Hexagonal Zr6BSb2 from first principles

This crystal was derived from Ti6BSb2 (P-62m; itself a constructed crystal) by replacing Ti by Zr.

How was it computed?
VASP relaxed the cell in r2SCAN, with PBE PAW potentials (B, Zr_sv, Sb), a 520 eV cutoff, Gaussian smearing of 0.1 eV. That geometry also served for TM (VASP). A copy was also relaxed with PBEsol (VASP) and the machine-learned potential PET-OMat-S.

Computing times, on virtual CPUs of a shared Intel Xeon server
Method | k-points | One run
r2SCAN (VASP) | 6×6×10 | not given
r2SCAN (GPAW) | 6×6×10 | 6.2 min on 8 CPUs
PBEsol (VASP) | 6×6×10 | not given
TM (VASP) | 6×6×10 | not given
PET-OMat-S | n/a | under 1 s on 1 CPU
One run is the wall time to compute the 9-atom cell from scratch, at fixed geometry with those k-points, plus any analysis of its bands, orbitals and charges, which differs between methods.

TM is Tao and Mo's meta-GGA, which comes from an expansion of the density matrix. The density of states is a broadened average over interpolated bands, and can be 20% or more from the value at the Fermi level itself.

Where are the atoms?
{"space_group": "P-62m (No. 189)", "abc_angstrom": [7.567, 7.567, 3.746], "angles": [90, 90, 120], "sites": [["B", "1a", 0, 0, 0], ["Zr", "3f", 0, 0.6063, 0], ["Zr", "3g", 0, 0.2312, 0.5], ["Sb", "2d", 0.3333, 0.6667, 0.5]]}

What is known of its stability?
At 0 K, PET-OMat-S finds no imaginary vibration in a supercell of 18 atoms.

What does the calculation predict?
Formation energy (eV/atom): r2SCAN gives −0.703, PBEsol gives −0.670, PET-OMat-S gives −0.586
Volume per atom (Å³): r2SCAN gives 20.64, PBEsol gives 20.02, PET-OMat-S gives 20.71
Bulk modulus (GPa): PET-OMat-S gives 115
Density of states within 0.4 eV of E_F (states/eV per atom): r2SCAN gives 0.41, PBEsol gives 0.49, TM gives 0.48

It has no band gap in r2SCAN, and the states at the Fermi level are mainly Zr d.